Relaxed structures from a DFT study of the etch step (*Ge)3GeH + HF(g) + NH3(g) → (*Ge)3GeF + H2(g) + NH3(g) (HF replacing H, with NH3 as the proton's relay) on Ge(111), with one H on each top Ge atom

They can include metastable forms, forms that only their symmetry keeps from distorting, and reference structures, such as a clean host or a free molecule. Many lattices were held, and may come from another functional. Learned potentials proposed many of the starting structures, and made any amorphous part.

A slab (1 F, 54 Ge, 22 H and 1 N atoms), relaxed in r2SCAN+rVV10 with the first 27 atoms held:
78
Lattice="11.9997 0 0 -5.9999 10.3921 0 0 0 27.5" pbc="T T F"
H 0 0 6
H 4 0 6
H 8 0 6
H -2 3.464 6
H 2 3.464 6
H 6 3.464 6
H -4 6.928 6
H 0 6.928 6
H 4 6.928 6
Ge 0 0 7.541
Ge 4 0 7.541
Ge 8 0 7.541
Ge -2 3.464 7.541
Ge 2 3.464 7.541
Ge 6 3.464 7.541
Ge -4 6.928 7.541
Ge 0 6.928 7.541
Ge 4 6.928 7.541
Ge 0 2.309 8.358
Ge 4 2.309 8.358
Ge 8 2.309 8.358
Ge -2 5.773 8.358
Ge 2 5.773 8.358
Ge 6 5.773 8.358
Ge -4 9.237 8.358
Ge 0 9.237 8.358
Ge 4 9.237 8.358
Ge -0.005 2.304 10.792
Ge 3.995 2.313 10.796
Ge 7.99 2.313 10.796
Ge -2.009 5.764 10.797
Ge 2.002 5.762 10.796
Ge 5.997 5.769 10.809
Ge -4.009 9.228 10.798
Ge -0.005 9.234 10.781
Ge 4.001 9.229 10.796
Ge 1.998 1.148 11.604
Ge 5.993 1.147 11.599
Ge 9.992 1.15 11.6
Ge -0.003 4.612 11.609
Ge 4 4.615 11.646
Ge 7.995 4.615 11.647
Ge -1.999 8.077 11.595
Ge 1.993 8.077 11.589
Ge 5.996 8.075 11.647
Ge 2.008 1.152 14.046
Ge 5.998 1.158 14.036
Ge 9.991 1.153 14.041
Ge -1.998 8.077 14.026
Ge 1.995 8.072 14.022
Ge -0.003 4.61 14.052
Ge 4.005 4.609 14.1
Ge 7.992 4.612 14.102
Ge 5.995 8.069 14.105
Ge 0 0.01 14.821
Ge -0.001 6.925 14.824
Ge -1.991 10.38 14.823
Ge 1.993 10.379 14.812
Ge 6.001 3.442 14.881
Ge 1.994 3.455 14.851
Ge 10.003 3.454 14.852
Ge -3.975 6.93 14.856
Ge 3.971 6.925 14.856
H 0.002 0.061 16.379
H 6.005 3.323 16.417
H -1.968 3.432 16.402
H 1.975 3.434 16.402
H 0.005 6.938 16.375
H -3.84 6.986 16.395
H 3.857 6.977 16.391
H -1.993 10.371 16.376
H 2.002 10.369 16.366
F 6.03 5.691 17.158
H 6.026 6.6 17.551
H 5.202 8.555 17.831
H 6.832 8.565 17.867
N 6.013 8.037 18.153
H 5.99 8.029 19.167

A slab (1 F, 54 Ge, 22 H and 1 N atoms), relaxed in r2SCAN+rVV10 with the first 27 atoms held:
78
Lattice="11.9997 0 0 -5.9999 10.3921 0 0 0 27.5" pbc="T T F"
H 0 0 6
H 4 0 6
H 8 0 6
H -2 3.464 6
H 2 3.464 6
H 6 3.464 6
H -4 6.928 6
H 0 6.928 6
H 4 6.928 6
Ge 0 0 7.541
Ge 4 0 7.541
Ge 8 0 7.541
Ge -2 3.464 7.541
Ge 2 3.464 7.541
Ge 6 3.464 7.541
Ge -4 6.928 7.541
Ge 0 6.928 7.541
Ge 4 6.928 7.541
Ge 0 2.309 8.358
Ge 4 2.309 8.358
Ge 8 2.309 8.358
Ge -2 5.773 8.358
Ge 2 5.773 8.358
Ge 6 5.773 8.358
Ge -4 9.237 8.358
Ge 0 9.237 8.358
Ge 4 9.237 8.358
Ge -0.002 2.311 10.796
Ge 3.999 2.304 10.79
Ge 8.002 2.306 10.794
Ge -1.998 5.775 10.794
Ge 1.998 5.774 10.795
Ge 6 5.775 10.797
Ge -3.999 9.24 10.795
Ge -0.002 9.24 10.792
Ge 4.006 9.238 10.799
Ge 2 1.157 11.613
Ge 6.002 1.155 11.614
Ge 10.001 1.154 11.621
Ge 0.001 4.62 11.617
Ge 4 4.613 11.604
Ge 8.002 4.616 11.606
Ge -1.999 8.084 11.613
Ge 2.001 8.086 11.608
Ge 6.006 8.082 11.628
Ge 3.999 4.591 14.05
Ge 8 4.624 14.046
Ge 1.994 1.163 14.053
Ge 5.997 1.156 14.056
Ge 10.003 1.162 14.064
Ge 0 4.63 14.061
Ge -1.999 8.095 14.056
Ge 1.978 8.106 14.055
Ge 6.031 8.113 14.081
Ge 4.001 6.928 14.742
Ge 3.994 0.01 14.847
Ge -2 3.473 14.843
Ge 6.01 3.463 14.841
Ge 0.003 0.025 14.869
Ge 8.002 0.016 14.855
Ge 1.993 3.466 14.853
Ge -3.985 6.924 14.851
Ge -0.004 6.937 14.853
H 0.032 0.006 16.409
H 3.999 0.006 16.397
H 7.988 0.003 16.403
H -2.004 3.479 16.393
H 2.003 3.46 16.401
H 6.011 3.462 16.39
H -3.957 6.9 16.398
H -0.002 6.941 16.402
F 3.97 6.887 16.528
H 5.352 7.766 17.797
N 6.066 8.336 18.245
H 10.534 0.403 18.314
H 6.863 7.73 18.407
H 9.961 0.834 18.519
H 5.705 8.582 19.161

A slab (1 F, 54 Ge, 22 H and 1 N atoms), relaxed in r2SCAN+rVV10 with the first 27 atoms held:
78
Lattice="11.9997 0 0 -5.9999 10.3921 0 0 0 27.5" pbc="T T F"
H 0 0 6
H 4 0 6
H 8 0 6
H -2 3.464 6
H 2 3.464 6
H 6 3.464 6
H -4 6.928 6
H 0 6.928 6
H 4 6.928 6
Ge 0 0 7.541
Ge 4 0 7.541
Ge 8 0 7.541
Ge -2 3.464 7.541
Ge 2 3.464 7.541
Ge 6 3.464 7.541
Ge -4 6.928 7.541
Ge 0 6.928 7.541
Ge 4 6.928 7.541
Ge 0 2.309 8.358
Ge 4 2.309 8.358
Ge 8 2.309 8.358
Ge -2 5.773 8.358
Ge 2 5.773 8.358
Ge 6 5.773 8.358
Ge -4 9.237 8.358
Ge 0 9.237 8.358
Ge 4 9.237 8.358
Ge 0.001 2.308 10.792
Ge 4.002 2.317 10.797
Ge 8.004 2.319 10.796
Ge -2.003 5.771 10.796
Ge 2.008 5.769 10.797
Ge 6.004 5.775 10.808
Ge -4.002 9.233 10.796
Ge 0.002 9.238 10.781
Ge 4.01 9.235 10.797
Ge 2.003 1.153 11.604
Ge 6.004 1.152 11.588
Ge 10.002 1.154 11.61
Ge 0.002 4.618 11.605
Ge 4.008 4.62 11.644
Ge 8.002 4.621 11.648
Ge -1.993 8.084 11.597
Ge 2.001 8.083 11.591
Ge 6.005 8.081 11.646
Ge 2.004 1.144 14.045
Ge 6.005 1.15 14.018
Ge -0.006 4.623 14.046
Ge -2.004 8.078 14.032
Ge 2.004 8.083 14.023
Ge 10.005 1.153 14.052
Ge 4.011 4.622 14.102
Ge 8.004 4.624 14.103
Ge 6.011 8.077 14.1
Ge 1.992 3.455 14.821
Ge 0.006 6.936 14.816
Ge -1.985 10.386 14.816
Ge 2 10.387 14.818
Ge 0.004 0.003 14.853
Ge 6.013 3.434 14.854
Ge -1.991 3.457 14.854
Ge -3.979 6.935 14.882
Ge 3.988 6.945 14.854
H 0.012 0.031 16.403
H 4.025 0.001 16.369
H 6.025 3.291 16.393
H -1.959 3.444 16.405
H 1.952 3.429 16.379
H 0.016 6.936 16.369
H -3.873 6.995 16.418
H 3.888 7.019 16.389
H 1.987 10.38 16.37
F 6.09 5.781 17.161
H 5.301 5.337 17.563
H 3.892 3.737 17.738
H 3.209 5.193 18.004
N 4.046 4.643 18.17
H 4.126 4.497 19.17

A slab (1 F, 54 Ge, 22 H and 1 N atoms), relaxed in r2SCAN+rVV10 with the first 27 atoms held:
78
Lattice="11.9997 0 0 -5.9999 10.3921 0 0 0 27.5" pbc="T T F"
H 0 0 6
H 4 0 6
H 8 0 6
H -2 3.464 6
H 2 3.464 6
H 6 3.464 6
H -4 6.928 6
H 0 6.928 6
H 4 6.928 6
Ge 0 0 7.541
Ge 4 0 7.541
Ge 8 0 7.541
Ge -2 3.464 7.541
Ge 2 3.464 7.541
Ge 6 3.464 7.541
Ge -4 6.928 7.541
Ge 0 6.928 7.541
Ge 4 6.928 7.541
Ge 0 2.309 8.358
Ge 4 2.309 8.358
Ge 8 2.309 8.358
Ge -2 5.773 8.358
Ge 2 5.773 8.358
Ge 6 5.773 8.358
Ge -4 9.237 8.358
Ge 0 9.237 8.358
Ge 4 9.237 8.358
Ge 0.006 2.326 10.797
Ge 4.01 2.324 10.798
Ge 8.011 2.319 10.793
Ge -1.982 5.782 10.796
Ge 2.008 5.783 10.808
Ge 6.005 5.781 10.797
Ge -3.988 9.248 10.781
Ge 0.018 9.243 10.796
Ge 4.002 9.246 10.796
Ge 2.009 1.161 11.591
Ge 6.012 1.162 11.605
Ge 10.011 1.164 11.611
Ge 0.014 4.63 11.647
Ge 4.009 4.63 11.644
Ge 8.013 4.63 11.604
Ge -1.989 8.096 11.596
Ge 2.013 8.089 11.648
Ge 6.014 8.096 11.588
Ge 6.013 1.148 14.047
Ge 2.01 1.16 14.021
Ge 8.021 4.633 14.045
Ge -1.98 8.085 14.031
Ge 6.011 8.094 14.019
Ge 10.01 1.166 14.053
Ge 0.018 4.637 14.101
Ge 4.007 4.629 14.102
Ge 2.01 8.084 14.103
Ge 0.016 0.004 14.817
Ge 4.002 0 14.817
Ge -1.988 3.471 14.849
Ge 6.029 3.459 14.82
Ge -3.989 6.947 14.812
Ge 8.017 0.011 14.855
Ge 2.008 3.444 14.857
Ge -0.001 6.946 14.882
Ge 4.035 6.951 14.857
H 3.997 0.003 16.37
H 8.013 0.039 16.406
H 2.001 3.301 16.396
H 6.073 3.431 16.378
H 9.983 3.456 16.399
H -3.997 6.946 16.365
H -0.107 7.003 16.418
H 4.146 7.023 16.39
H -5.971 10.38 16.369
F 1.941 5.804 17.141
H 2.724 5.353 17.548
H 4.239 3.844 17.602
N 3.965 4.645 18.163
H 4.763 5.272 18.188
H 3.8 4.316 19.108

A slab (1 F, 54 Ge, 22 H and 1 N atoms), relaxed in r2SCAN+rVV10 with the first 27 atoms held:
78
Lattice="11.9997 0 0 -5.9999 10.3921 0 0 0 27.5" pbc="T T F"
H 0 0 6
H 4 0 6
H 8 0 6
H -2 3.464 6
H 2 3.464 6
H 6 3.464 6
H -4 6.928 6
H 0 6.928 6
H 4 6.928 6
Ge 0 0 7.541
Ge 4 0 7.541
Ge 8 0 7.541
Ge -2 3.464 7.541
Ge 2 3.464 7.541
Ge 6 3.464 7.541
Ge -4 6.928 7.541
Ge 0 6.928 7.541
Ge 4 6.928 7.541
Ge 0 2.309 8.358
Ge 4 2.309 8.358
Ge 8 2.309 8.358
Ge -2 5.773 8.358
Ge 2 5.773 8.358
Ge 6 5.773 8.358
Ge -4 9.237 8.358
Ge 0 9.237 8.358
Ge 4 9.237 8.358
Ge -0.01 2.308 10.793
Ge 3.987 2.308 10.793
Ge 7.988 2.307 10.792
Ge -2.01 5.773 10.793
Ge 1.991 5.774 10.793
Ge 5.989 5.784 10.799
Ge -4.017 9.233 10.8
Ge -0.009 9.237 10.791
Ge 4.002 9.234 10.8
Ge 1.99 1.151 11.611
Ge 5.988 1.153 11.605
Ge 9.989 1.154 11.608
Ge -0.009 4.617 11.609
Ge 3.992 4.618 11.606
Ge 7.987 4.617 11.602
Ge -2.009 8.083 11.605
Ge 1.994 8.085 11.605
Ge 5.993 8.082 11.663
Ge 5.994 1.138 14.046
Ge 10.001 1.145 14.048
Ge 3.987 4.62 14.047
Ge 7.998 4.615 14.042
Ge -2.001 8.076 14.043
Ge 1.998 8.076 14.044
Ge 1.988 1.143 14.052
Ge -0.006 4.612 14.051
Ge 5.997 8.083 14.129
Ge 1.997 3.452 14.832
Ge 5.994 3.453 14.812
Ge 9.994 3.453 14.831
Ge 0 6.923 14.829
Ge -2.007 10.383 14.835
Ge 2.001 10.384 14.832
Ge -0.005 0.011 14.878
Ge -3.983 6.915 14.851
Ge 3.983 6.918 14.856
H -0.003 0.094 16.417
H 5.999 3.434 16.37
H 2.006 3.459 16.385
H 9.991 3.46 16.384
H -3.889 6.879 16.395
H 0.002 6.924 16.38
H 3.909 6.881 16.395
H -1.997 10.381 16.386
H 1.999 10.384 16.383
F 6.017 8.197 17.528
H 6.807 5.239 17.814
H 6.039 7.258 17.825
H 5.199 5.282 18.076
N 6.072 5.755 18.288
H 6.233 5.669 19.286

A slab (1 F, 54 Ge, 22 H and 1 N atoms), relaxed in r2SCAN+rVV10 with the first 27 atoms held:
78
Lattice="11.9997 0 0 -5.9999 10.3921 0 0 0 27.5" pbc="T T F"
H 0 0 6
H 4 0 6
H 8 0 6
H -2 3.464 6
H 2 3.464 6
H 6 3.464 6
H -4 6.928 6
H 0 6.928 6
H 4 6.928 6
Ge 0 0 7.541
Ge 4 0 7.541
Ge 8 0 7.541
Ge -2 3.464 7.541
Ge 2 3.464 7.541
Ge 6 3.464 7.541
Ge -4 6.928 7.541
Ge 0 6.928 7.541
Ge 4 6.928 7.541
Ge 0 2.309 8.358
Ge 4 2.309 8.358
Ge 8 2.309 8.358
Ge -2 5.773 8.358
Ge 2 5.773 8.358
Ge 6 5.773 8.358
Ge -4 9.237 8.358
Ge 0 9.237 8.358
Ge 4 9.237 8.358
Ge 0.006 2.322 10.792
Ge 4.007 2.326 10.795
Ge 8.005 2.327 10.796
Ge -1.997 5.779 10.797
Ge 2.014 5.78 10.796
Ge 6.008 5.779 10.808
Ge -4 9.244 10.796
Ge 4.013 9.246 10.796
Ge 0.007 9.25 10.781
Ge 2.009 1.165 11.602
Ge 6.007 1.163 11.598
Ge 10.008 1.167 11.605
Ge 0.01 4.631 11.61
Ge 4.012 4.629 11.645
Ge 8.009 4.629 11.648
Ge -1.989 8.095 11.588
Ge 2.007 8.095 11.591
Ge 6.008 8.087 11.642
Ge 2.022 1.169 14.043
Ge 6.013 1.167 14.033
Ge 10.007 1.171 14.047
Ge -1.986 8.091 14.019
Ge 2.016 8.09 14.023
Ge 0.021 4.628 14.052
Ge 4.028 4.622 14.099
Ge 8.01 4.621 14.103
Ge 6.012 8.079 14.1
Ge 0.016 0.02 14.818
Ge 4.021 0 14.817
Ge 8.009 0.001 14.817
Ge 2.017 3.471 14.85
Ge 0.016 6.944 14.814
Ge 6.019 3.447 14.882
Ge -1.972 3.473 14.855
Ge -3.96 6.939 14.856
Ge 3.99 6.938 14.856
H 0.021 0.064 16.377
H 6.017 3.319 16.417
H -1.948 3.449 16.405
H 1.993 3.447 16.401
H -3.843 6.999 16.397
H 0.012 6.954 16.366
H 3.873 6.983 16.391
H -1.983 10.38 16.37
H 2.012 10.381 16.37
F 6.032 5.663 17.169
H 6.004 6.569 17.57
H 6.467 8.654 17.599
N 5.951 7.998 18.177
H 4.996 8.339 18.228
H 6.344 8.039 19.112
